Relaxed structures from a DFT study of these cases:
- a Ge dangling bond (backed by three O) with added F near the interface of nitrided GeO2 on Ge(001)
- a Ge dangling bond (backed by three O) near the interface of nitrided GeO2 on Ge(001)

They can include metastable forms and reference structures, such as a clean host or a free molecule. Learned potentials proposed many of the starting structures, and made any amorphous part.

A periodic cell (FGe125H3N8O56), relaxed in r2SCAN:
193
Lattice="11.3532 0 0 0 11.3532 0 0.4159 -0.037 28.0251" pbc="T T T"
O 5.484 0.077 0.197
O 5.663 5.46 0.189
O 0.136 6.199 0.213
Ge 6.944 6.555 0.803
Ge 4.507 10.047 0.777
Ge 1.188 0.942 0.862
Ge 4.465 4.398 0.993
Ge 1.512 7.073 1.018
Ge 10.65 10.595 0.951
Ge 9.557 3.574 1.062
Ge 7.707 1.932 1.215
Ge 5.882 8.459 2.071
Ge 0.166 2.734 2.22
Ge 0.169 8.684 2.24
Ge 2.944 11.263 2.249
Ge 8.8 0.065 2.323
Ge 8.621 5.529 2.254
Ge 5.804 2.85 2.376
Ge 2.948 5.669 2.386
Ge 10.071 7.101 3.545
Ge 7.317 9.87 3.553
Ge 4.377 1.351 3.659
Ge 1.543 4.171 3.678
Ge 4.438 7.15 3.659
Ge 10.151 1.43 3.821
Ge 7.212 4.265 3.817
Ge 1.604 9.908 3.786
Ge 0.127 5.661 5.022
Ge 8.681 8.477 5.049
Ge 5.863 11.28 5.013
Ge 2.973 2.774 5.104
Ge 5.813 5.731 5.144
Ge 3.034 8.494 5.145
Ge 8.676 2.838 5.171
Ge 0.194 11.34 5.185
Ge 7.252 1.355 6.494
Ge 4.393 4.238 6.498
Ge 10.094 4.283 6.533
Ge 1.58 7.031 6.487
Ge 7.261 7.123 6.537
Ge 4.459 9.923 6.524
Ge 10.097 9.889 6.514
Ge 1.588 1.402 6.589
Ge 5.829 2.802 7.888
Ge 2.986 5.635 7.945
Ge 8.68 5.695 7.934
Ge 0.176 8.464 7.905
Ge 3.029 11.324 7.945
Ge 8.678 11.318 7.931
Ge 0.153 2.846 7.958
Ge 5.845 8.513 7.972
Ge 4.428 1.399 9.341
Ge 7.243 4.249 9.294
Ge 1.61 9.868 9.334
Ge 10.081 1.409 9.372
Ge 1.58 4.232 9.386
Ge 4.411 7.066 9.376
Ge 10.113 7.088 9.353
Ge 7.275 9.925 9.372
Ge 0.182 11.287 10.726
Ge 5.846 -0.004 10.754
Ge 3.01 2.791 10.767
Ge 8.635 2.877 10.752
Ge 5.85 5.631 10.765
Ge 0.173 5.681 10.772
Ge 3.003 8.48 10.825
Ge 8.693 8.496 10.765
Ge 1.611 1.321 12.153
Ge 7.192 1.471 12.159
Ge 4.431 4.2 12.184
Ge 10.059 4.315 12.168
Ge 7.284 7.068 12.175
Ge 4.478 9.921 12.204
Ge 10.126 9.887 12.177
Ge 1.571 7.048 12.255
Ge 8.673 0.052 13.437
Ge 11.468 2.777 13.414
Ge 3.035 5.582 13.609
Ge 5.902 8.476 13.612
Ge 3.073 11.32 13.642
Ge 5.766 2.796 13.7
Ge 8.69 5.749 13.685
Ge 11.472 8.447 13.684
Ge 10.048 1.444 14.866
Ge 1.517 4.078 14.857
Ge 7.351 10.021 14.906
Ge 7.276 4.232 14.996
Ge 4.468 7.036 15.004
Ge 1.636 9.874 14.99
Ge 4.376 1.361 15.243
Ge 9.991 7.193 15.296
Ge 11.562 0.076 16.161
Ge 0.334 5.672 16.243
Ge 8.723 2.854 16.342
Ge 2.754 8.119 16.341
Ge 6.025 5.776 16.413
Ge 2.519 2.532 16.51
Ge 9.048 9.257 16.507
Ge 5.966 11.262 16.491
O 1.689 6.741 16.558
O 7.254 6.989 16.923
N 1.223 1.312 17.198
H 9.65 3.695 17.212
N 10.447 10.31 17.194
O 4.934 10.161 17.442
Ge 7.23 1.583 17.769
O 11.53 4.75 17.785
O 5.694 2.458 18.046
N 2.958 3.611 18
O 5.392 5.245 17.982
O 3.161 8.214 18.052
N 8.056 9.388 18.104
Ge 7.314 7.769 18.509
Ge 4.691 3.768 18.603
Ge 4.529 9.023 18.715
Ge 1.554 4.444 18.849
Ge 11.1 9.612 18.786
O 1.376 10.238 18.813
Ge 1.551 0.637 18.852
O 11.204 7.869 18.862
O 5.723 7.848 19.175
O 3.205 0.946 19.292
N 8.195 1.13 19.319
O 8.367 6.883 19.546
Ge 8.429 10.624 19.464
O 1.892 5.988 19.59
O 8.53 4.032 19.809
O 0.398 0.949 20.124
O 10.018 10.17 20.065
O 0.999 3.574 20.249
Ge 0.492 6.87 20.162
O 4.125 9.7 20.258
O 4.81 3.788 20.352
Ge 3.915 0.009 20.607
Ge 8.448 2.454 20.631
Ge 8.867 5.588 20.571
O 7.209 10.11 20.607
O 5.404 0.875 20.818
O 10.582 5.827 20.811
Ge 11.632 2.318 21.187
Ge 5.386 2.521 21.424
O 1.128 7.87 21.433
O 9.925 2.4 21.595
O 7.1 2.682 21.774
O 2.861 0.101 21.979
O 8.025 5.668 22.112
Ge 7.388 9.988 22.319
O 8.203 8.478 22.58
O 1.213 2.245 22.681
O 4.203 2.569 22.738
O 5.698 7.25 22.936
Ge 2.791 1.528 22.988
F 5.8 10.06 22.969
O 8.306 11.297 23.017
Ge 7.422 6.998 23.068
Ge 1.502 7.44 23.078
O 1.628 5.665 23.268
O 3.052 8.128 23.514
O 11.531 8.27 23.893
Ge 4.48 7.354 24.183
O 2.973 0.892 24.597
O 4.179 5.667 24.59
Ge 2.517 5.151 24.728
Ge 8.578 0.017 24.759
O 7.723 6.854 24.76
O 9.391 1.526 25.121
O 2.602 3.478 25.241
Ge 11.078 9.355 25.181
O 9.396 9.867 25.176
O 0.465 10.952 25.187
H 7.125 4.074 25.318
O 6.964 11.296 25.477
N 8.097 4.184 25.584
O 10.34 5.859 25.681
O 4.92 8.196 25.662
Ge 2.044 0.017 25.795
O 1.788 6.276 25.844
Ge 8.597 5.88 25.895
O 2.617 9.766 26.15
O 5.039 1.942 26.165
Ge 8.889 2.739 26.317
Ge 3.422 2.564 26.554
Ge 11.606 6.635 26.573
O 11.334 8.376 26.621
Ge 6.344 0.937 26.788
Ge 3.895 8.852 26.939
N 2.248 1.24 27.138
O 10.217 3.379 27.291
N 7.751 1.861 27.429
O 8.34 6.791 27.378
H 10.473 10.31 27.601
O 3.691 3.723 27.845
O 3.129 7.545 27.842

A periodic cell (FGe125H3N8O56), relaxed in HSE06:
193
Lattice="11.3532 0 0 0 11.3532 0 0.4159 -0.037 28.0251" pbc="T T T"
O 5.509 0.063 0.201
O 5.658 5.473 0.225
O 0.135 6.233 0.234
Ge 6.945 6.562 0.812
Ge 4.524 10.049 0.784
Ge 1.193 0.941 0.862
Ge 4.472 4.404 1.018
Ge 1.51 7.092 1.039
Ge 10.655 10.595 0.97
Ge 9.556 3.571 1.081
Ge 7.703 1.937 1.224
Ge 5.888 8.459 2.083
Ge 0.171 2.729 2.226
Ge 2.952 11.266 2.249
Ge 8.798 0.07 2.328
Ge 8.626 5.535 2.259
Ge 0.171 8.693 2.27
Ge 5.809 2.861 2.397
Ge 2.948 5.679 2.396
Ge 10.069 7.107 3.556
Ge 7.318 9.875 3.559
Ge 4.374 1.357 3.666
Ge 1.54 4.177 3.682
Ge 4.44 7.157 3.669
Ge 10.151 1.434 3.823
Ge 7.219 4.276 3.826
Ge 1.613 9.921 3.797
Ge 0.125 5.667 5.026
Ge 5.863 11.286 5.014
Ge 2.972 2.783 5.107
Ge 8.68 8.484 5.056
Ge 0.196 -0.004 5.19
Ge 8.68 2.846 5.173
Ge 5.814 5.739 5.15
Ge 3.039 8.502 5.153
Ge 7.252 1.363 6.491
Ge 4.392 4.246 6.498
Ge 10.096 4.29 6.536
Ge 1.581 7.038 6.485
Ge 7.26 7.132 6.543
Ge 4.462 9.931 6.528
Ge 10.098 9.897 6.516
Ge 1.587 1.412 6.593
Ge 5.829 2.81 7.883
Ge 2.985 5.644 7.943
Ge 8.68 5.703 7.934
Ge 0.177 8.471 7.903
Ge 3.029 11.332 7.944
Ge 8.678 11.328 7.929
Ge 0.152 2.855 7.96
Ge 5.845 8.522 7.975
Ge 4.428 1.409 9.336
Ge 7.242 4.257 9.29
Ge 10.114 7.096 9.35
Ge 1.609 9.877 9.33
Ge 10.078 1.419 9.371
Ge 1.579 4.242 9.384
Ge 4.408 7.075 9.374
Ge 7.276 9.936 9.37
Ge 5.846 0.007 10.748
Ge 8.631 2.887 10.749
Ge 0.18 11.297 10.719
Ge 3.01 2.8 10.76
Ge 5.849 5.639 10.758
Ge 0.172 5.689 10.768
Ge 3 8.49 10.822
Ge 8.694 8.505 10.758
Ge 1.61 1.331 12.142
Ge 7.188 1.482 12.156
Ge 4.431 4.207 12.174
Ge 10.055 4.326 12.163
Ge 1.569 7.056 12.249
Ge 7.283 7.078 12.164
Ge 4.476 9.933 12.194
Ge 10.126 9.897 12.168
Ge 8.672 0.062 13.427
Ge 11.465 2.785 13.403
Ge 3.072 -0.018 13.627
Ge 3.037 5.59 13.595
Ge 5.902 8.49 13.597
Ge 5.76 2.805 13.695
Ge 8.684 5.759 13.675
Ge 11.467 8.457 13.672
Ge 1.517 4.089 14.842
Ge 10.048 1.45 14.858
Ge 7.346 10.033 14.895
Ge 7.273 4.241 14.987
Ge 4.473 7.045 14.981
Ge 1.637 9.885 14.967
Ge 4.365 1.374 15.235
Ge 9.981 7.205 15.277
Ge 11.56 0.073 16.149
Ge 0.334 5.694 16.213
Ge 8.722 2.863 16.33
Ge 2.758 8.133 16.309
Ge 6.023 5.788 16.399
Ge 2.503 2.539 16.502
O 1.672 6.779 16.513
Ge 9.04 9.262 16.495
Ge 5.959 11.275 16.476
O 7.249 6.99 16.922
N 1.228 1.302 17.178
H 9.646 3.705 17.203
N 10.451 10.295 17.165
O 4.963 10.166 17.44
O 11.532 4.767 17.742
Ge 7.218 1.598 17.75
O 5.338 5.253 17.937
O 5.693 2.49 18.006
N 2.935 3.6 18.003
O 3.17 8.233 18.013
N 8.07 9.387 18.101
Ge 7.317 7.776 18.5
Ge 4.673 3.774 18.58
Ge 4.528 9.029 18.695
Ge 1.556 0.629 18.826
Ge 1.529 4.449 18.829
Ge 11.091 9.618 18.764
O 1.363 10.239 18.778
O 11.191 7.884 18.886
O 5.726 7.865 19.153
O 3.203 0.926 19.273
N 8.175 1.14 19.297
Ge 8.426 10.641 19.446
O 8.34 6.87 19.54
O 1.863 5.985 19.576
O 8.545 4.038 19.818
O 10.022 10.213 20.027
O 0.436 0.948 20.115
O 0.899 3.593 20.2
Ge 0.485 6.879 20.171
O 4.124 9.707 20.231
O 4.813 3.782 20.323
Ge 3.913 0.008 20.592
Ge 8.444 2.455 20.611
Ge 8.861 5.596 20.572
O 7.238 10.136 20.617
O 5.389 0.887 20.797
O 10.564 5.863 20.821
Ge 11.624 2.315 21.163
Ge 5.382 2.525 21.403
O 1.144 7.85 21.443
O 9.919 2.358 21.564
O 7.093 2.68 21.743
O 2.874 0.104 21.968
O 8.014 5.68 22.103
Ge 7.411 9.998 22.322
O 1.231 2.261 22.634
O 8.199 8.479 22.575
O 4.197 2.569 22.708
Ge 2.791 1.53 22.968
O 5.707 7.247 22.964
F 5.827 10.07 22.97
O 8.321 11.291 23.042
Ge 7.428 7.003 23.07
Ge 1.51 7.441 23.089
O 1.626 5.675 23.307
O 3.059 8.114 23.528
O 11.552 8.288 23.897
Ge 4.485 7.352 24.198
O 2.948 0.918 24.582
O 4.176 5.671 24.599
O 7.761 6.854 24.749
Ge 8.588 0.022 24.778
Ge 2.521 5.157 24.755
O 9.386 1.53 25.149
Ge 11.091 9.364 25.183
O 9.417 9.884 25.191
O 0.483 10.95 25.2
O 2.617 3.496 25.281
H 7.159 4.083 25.272
O 6.983 11.304 25.501
N 8.108 4.195 25.602
O 10.345 5.876 25.718
O 4.913 8.183 25.681
Ge 2.055 0.036 25.793
Ge 8.605 5.889 25.905
O 1.792 6.26 25.879
O 2.671 9.807 26.141
O 5.025 1.911 26.182
Ge 8.887 2.748 26.334
Ge 3.428 2.567 26.577
Ge 11.617 6.648 26.594
O 11.357 8.385 26.613
Ge 6.35 0.94 26.802
Ge 3.903 8.863 26.949
N 2.247 1.249 27.143
O 10.203 3.385 27.315
N 7.74 1.883 27.443
O 8.315 6.796 27.377
H 10.482 10.277 27.625
O 3.719 3.696 27.88
O 3.1 7.597 27.863

A periodic cell (FGe125H4N8O56, charge -1), relaxed in r2SCAN:
194
Lattice="11.3532 0 0 0 11.3532 0 0.4159 -0.037 28.0251" pbc="T T T"
O 0.17 6.181 0.116
O 5.55 0.016 0.187
O 5.684 5.378 0.22
O 3.557 3.162 0.285
Ge 4.507 10.013 0.7
Ge 6.948 6.513 0.804
Ge 1.199 0.894 0.908
Ge 1.48 7.078 0.968
Ge 10.652 10.56 0.989
Ge 9.569 3.554 1.055
Ge 4.555 4.331 1.149
Ge 7.707 1.929 1.213
Ge 5.871 8.434 2.04
Ge 0.176 2.71 2.221
Ge 2.982 11.227 2.243
Ge 8.797 0.06 2.325
Ge 8.645 5.51 2.259
Ge 2.95 5.684 2.341
Ge 0.168 8.649 2.271
Ge 5.899 2.853 2.517
Ge 7.309 9.854 3.536
Ge 4.443 7.136 3.649
Ge 10.076 7.081 3.566
Ge 4.401 1.324 3.668
Ge 1.557 4.175 3.651
Ge 10.159 1.418 3.825
Ge 1.64 9.877 3.784
Ge 7.304 4.266 3.894
Ge 0.147 5.645 5.027
Ge 8.679 8.471 5.044
Ge 5.874 11.258 5.023
Ge 2.987 2.77 5.084
Ge 5.831 5.726 5.145
Ge 8.736 2.823 5.224
Ge 3.058 8.474 5.157
Ge 0.217 11.321 5.169
Ge 7.267 1.343 6.498
Ge 4.407 4.23 6.489
Ge 1.597 7.019 6.49
Ge 7.267 7.124 6.543
Ge 4.474 9.91 6.536
Ge 10.11 9.883 6.503
Ge 1.602 1.397 6.573
Ge 10.139 4.277 6.566
Ge 5.843 2.798 7.882
Ge 3.005 5.627 7.945
Ge 8.694 5.694 7.933
Ge 0.188 8.46 7.898
Ge 3.041 11.325 7.939
Ge 8.697 11.312 7.931
Ge 0.189 2.833 7.972
Ge 5.859 8.511 7.984
Ge 4.441 1.401 9.337
Ge 7.255 4.249 9.29
Ge 10.125 7.089 9.35
Ge 1.618 9.87 9.327
Ge 10.098 1.406 9.371
Ge 1.607 4.224 9.39
Ge 4.424 7.065 9.379
Ge 7.291 9.926 9.373
Ge 5.863 0.005 10.748
Ge 8.652 2.88 10.744
Ge 0.192 11.285 10.728
Ge 3.033 2.792 10.774
Ge 5.866 5.635 10.765
Ge 0.187 5.675 10.758
Ge 3.013 8.486 10.82
Ge 8.705 8.497 10.763
Ge 1.623 1.323 12.146
Ge 7.21 1.481 12.153
Ge 4.447 4.213 12.184
Ge 10.071 4.323 12.162
Ge 1.578 7.045 12.236
Ge 7.299 7.073 12.178
Ge 4.489 9.936 12.193
Ge 10.127 9.888 12.177
Ge 8.677 0.058 13.441
Ge 11.479 2.783 13.402
Ge 3.088 -0.018 13.636
Ge 3.041 5.595 13.602
Ge 5.91 8.493 13.6
Ge 5.797 2.823 13.687
Ge 8.712 5.763 13.691
Ge 11.466 8.427 13.662
Ge 1.515 4.096 14.846
Ge 10.061 1.453 14.859
Ge 1.635 9.852 14.932
Ge 7.349 10.029 14.915
Ge 7.302 4.251 15.004
Ge 4.476 7.059 14.989
Ge 4.399 1.407 15.209
Ge 10.001 7.208 15.32
Ge 11.588 0.056 16.108
Ge 8.738 2.856 16.345
Ge 0.341 5.666 16.268
Ge 2.739 8.128 16.319
Ge 6.039 5.819 16.394
Ge 2.551 2.565 16.479
O 1.728 6.71 16.547
Ge 9.05 9.293 16.531
Ge 5.954 11.305 16.471
O 7.245 7.042 16.929
N 1.379 1.214 17.075
H 9.671 3.69 17.214
N 10.467 10.336 17.185
O 4.85 10.31 17.456
Ge 7.204 1.614 17.75
O 11.538 4.711 17.791
O 5.681 2.549 17.911
O 5.321 5.323 17.929
N 2.937 3.615 18.008
O 3.074 8.347 18.028
N 8.036 9.451 18.112
Ge 7.257 7.847 18.511
Ge 4.681 3.822 18.562
Ge 4.449 9.142 18.703
Ge 1.446 0.715 18.811
O 11.153 7.921 18.825
Ge 11.058 9.666 18.815
Ge 1.548 4.46 18.9
O 1.312 10.325 18.967
O 5.638 7.944 19.106
N 8.117 1.173 19.315
O 1.854 6.055 19.544
Ge 8.372 10.675 19.51
O 2.916 1.126 19.631
O 11.356 1.323 19.582
O 8.248 6.961 19.602
O 8.421 4.096 19.769
Ge 0.449 6.924 20.138
O 9.978 10.243 20.081
O 4.024 9.794 20.244
O 4.872 3.876 20.291
O 1.084 3.669 20.391
O 5.341 0.962 20.634
Ge 8.369 2.517 20.601
Ge 8.806 5.634 20.556
O 7.159 10.145 20.632
Ge 3.834 0.078 20.723
O 10.534 5.837 20.698
Ge 11.513 2.33 21.01
Ge 5.344 2.561 21.362
O 1.031 7.99 21.368
O 9.85 2.498 21.543
O 7.048 2.7 21.766
O 8.029 5.696 22.129
O 3.21 0.087 22.326
O 1.066 1.614 22.295
Ge 7.264 10.004 22.374
O 8.197 8.523 22.557
O 4.173 2.639 22.651
O 5.706 7.348 22.916
Ge 2.698 1.681 22.985
Ge 1.451 7.556 23.023
H 5.879 10.053 22.968
O 8.305 11.293 23.001
Ge 7.425 7.051 23.062
O 1.458 5.823 23.17
O 3.054 8.192 23.371
F 2.005 3.514 23.605
O 11.527 8.489 23.809
Ge 4.379 7.271 24.059
O 4.059 5.564 24.222
Ge 2.407 5.032 24.558
Ge 8.566 0.039 24.733
O 2.732 1.262 24.683
O 7.718 6.88 24.756
O 9.356 1.557 25.116
H 7.143 4.111 25.236
Ge 11.066 9.424 25.189
O 9.379 9.909 25.222
O 0.422 11.022 25.338
O 6.952 11.308 25.459
N 8.092 4.212 25.574
O 10.344 5.897 25.648
O 1.793 6.354 25.626
O 4.828 7.994 25.613
Ge 2.039 0.105 25.791
Ge 8.609 5.905 25.875
O 2.813 9.895 25.861
O 2.752 3.942 25.983
O 4.988 1.843 26.11
Ge 8.855 2.76 26.313
Ge 11.675 6.654 26.471
O 11.377 8.393 26.581
Ge 3.455 2.547 26.717
Ge 6.326 0.934 26.782
Ge 3.879 8.867 26.806
N 2.268 1.193 27.227
O 10.188 3.4 27.285
N 7.71 1.895 27.436
O 8.328 6.779 27.381
H 10.463 10.225 27.657
O 2.955 7.715 27.765

A periodic cell (FGe125H4N8O56, charge -1), relaxed in r2SCAN:
194
Lattice="11.3532 0 0 0 11.3532 0 0.4159 -0.037 28.0251" pbc="T T T"
O 5.514 0.054 0.215
O 5.653 5.455 0.184
O 0.108 6.228 0.222
Ge 6.945 6.548 0.775
Ge 4.518 10.044 0.803
Ge 1.195 0.936 0.855
Ge 10.658 10.589 0.947
Ge 9.566 3.565 1.049
Ge 4.462 4.389 0.991
Ge 1.505 7.07 1.021
Ge 7.719 1.924 1.212
Ge 5.892 8.446 2.073
Ge 0.173 2.728 2.214
Ge 8.628 5.53 2.23
Ge 0.177 8.688 2.247
Ge 8.809 0.06 2.322
Ge 2.95 11.269 2.256
Ge 5.813 2.849 2.369
Ge 2.945 5.663 2.383
Ge 10.073 7.101 3.538
Ge 7.323 9.866 3.552
Ge 4.383 1.356 3.66
Ge 1.544 4.167 3.677
Ge 4.438 7.144 3.656
Ge 10.158 1.428 3.818
Ge 7.22 4.27 3.804
Ge 1.611 9.913 3.791
Ge 0.128 5.661 5.018
Ge 8.686 8.476 5.047
Ge 5.868 11.28 5.009
Ge 2.977 2.777 5.104
Ge 5.818 5.729 5.138
Ge 3.041 8.493 5.145
Ge 8.681 2.841 5.163
Ge 0.199 11.344 5.189
Ge 7.256 1.359 6.489
Ge 4.396 4.24 6.496
Ge 10.096 4.286 6.53
Ge 1.582 7.032 6.482
Ge 7.261 7.125 6.533
Ge 4.464 9.925 6.523
Ge 10.1 9.891 6.513
Ge 1.592 1.408 6.592
Ge 5.83 2.804 7.884
Ge 2.989 5.639 7.942
Ge 8.679 5.698 7.93
Ge 0.179 8.466 7.903
Ge 3.033 11.328 7.943
Ge 8.681 11.322 7.929
Ge 0.155 2.854 7.959
Ge 5.85 8.518 7.972
Ge 4.431 1.403 9.341
Ge 7.242 4.252 9.291
Ge 10.109 7.093 9.348
Ge 1.612 9.874 9.33
Ge 10.081 1.416 9.37
Ge 1.582 4.241 9.389
Ge 4.412 7.071 9.374
Ge 7.279 9.932 9.375
Ge 0.184 11.295 10.721
Ge 5.85 0.004 10.758
Ge 3.011 2.795 10.767
Ge 8.631 2.881 10.751
Ge 5.853 5.637 10.763
Ge 0.167 5.692 10.769
Ge 3.006 8.489 10.82
Ge 8.698 8.502 10.769
Ge 1.608 1.327 12.152
Ge 7.193 1.479 12.17
Ge 4.429 4.21 12.18
Ge 10.055 4.32 12.162
Ge 1.557 7.073 12.246
Ge 7.283 7.075 12.177
Ge 4.483 9.924 12.203
Ge 10.126 9.906 12.179
Ge 8.678 0.064 13.45
Ge 11.455 2.779 13.408
Ge 3.01 5.595 13.578
Ge 5.906 8.484 13.618
Ge 3.074 11.322 13.636
Ge 5.765 2.812 13.707
Ge 8.693 5.756 13.684
Ge 11.481 8.487 13.695
Ge 1.516 4.081 14.83
Ge 10.07 1.435 14.884
Ge 7.369 10.019 14.918
Ge 7.29 4.237 15.007
Ge 4.436 7.037 14.967
Ge 1.641 9.913 15.026
Ge 4.368 1.361 15.235
Ge 9.995 7.218 15.282
Ge 0.246 0.123 16.24
Ge 0.339 5.699 16.201
Ge 2.76 8.136 16.343
Ge 8.719 2.834 16.35
Ge 5.997 5.797 16.367
Ge 2.506 2.538 16.492
O 1.722 6.733 16.51
Ge 9.075 9.273 16.534
Ge 5.959 11.26 16.479
O 7.089 7.16 16.783
N 1.161 1.433 17.242
H 9.639 3.679 17.224
N 10.462 10.331 17.205
O 4.926 10.107 17.367
Ge 7.217 1.562 17.781
O 11.496 4.833 17.756
N 2.996 3.739 17.858
O 5.705 2.5 18
O 5.442 5.282 17.968
O 3.152 8.2 18.062
N 8.092 9.345 18.125
Ge 7.278 7.745 18.448
Ge 4.693 3.807 18.557
Ge 4.522 9.037 18.701
O 1.371 10.511 18.75
Ge 1.508 4.349 18.773
O 11.437 7.96 18.818
Ge 11.196 9.704 18.806
Ge 1.414 0.978 19.046
O 8.22 6.51 19.191
O 5.727 7.885 19.203
O 3.161 1.095 19.318
N 8.18 1.093 19.306
Ge 8.444 10.591 19.492
O 1.016 2.912 19.658
O 1.739 5.734 19.799
O 8.777 3.939 19.894
O 10.038 10.133 20.066
Ge 0.497 6.918 20.174
O 4.106 9.764 20.208
O 4.767 3.801 20.308
Ge 3.87 0.077 20.542
Ge 8.844 5.58 20.52
O 0.524 0.78 20.551
O 7.2 10.093 20.6
O 5.402 0.894 20.749
Ge 8.471 2.364 20.679
O 10.371 6.33 20.881
Ge 11.553 2.365 21.336
Ge 5.376 2.533 21.372
O 1.3 7.862 21.402
F 11.237 4.061 21.636
O 9.825 1.94 21.657
O 7.075 2.724 21.726
O 7.863 5.693 21.978
O 3.025 0.049 22.059
Ge 7.225 9.977 22.335
O 8.171 8.503 22.552
O 1.326 2.278 22.742
O 4.258 2.566 22.738
H 5.825 10.009 22.893
Ge 2.851 1.51 23.001
Ge 7.408 7.019 23.012
O 5.679 7.34 22.972
O 8.233 11.263 23.005
Ge 1.554 7.447 23.067
O 1.701 5.682 23.281
O 3.063 8.152 23.617
O 11.548 8.254 23.853
Ge 4.493 7.351 24.245
O 3.054 0.877 24.632
Ge 8.571 -0.01 24.713
Ge 2.546 5.136 24.741
O 4.214 5.667 24.653
O 7.723 6.791 24.698
O 9.387 1.495 25.104
Ge 11.098 9.349 25.134
O 0.504 10.938 25.148
O 2.648 3.465 25.245
H 7.181 4.033 25.204
O 9.42 9.863 25.16
O 6.964 11.259 25.479
N 8.108 4.154 25.59
O 10.342 5.848 25.679
O 4.95 8.215 25.709
Ge 2.07 0.008 25.784
Ge 8.597 5.858 25.86
O 1.799 6.209 25.894
O 5.075 1.94 26.208
O 2.62 9.762 26.2
Ge 8.906 2.705 26.302
Ge 3.442 2.542 26.553
Ge 11.609 6.63 26.564
O 11.356 8.372 26.58
Ge 6.37 0.905 26.795
Ge 3.902 8.853 26.977
N 2.252 1.231 27.137
O 10.229 3.356 27.282
O 8.314 6.783 27.334
N 7.786 1.819 27.427
H 10.49 10.279 27.597
O 3.686 3.691 27.866
O 3.138 7.531 27.858
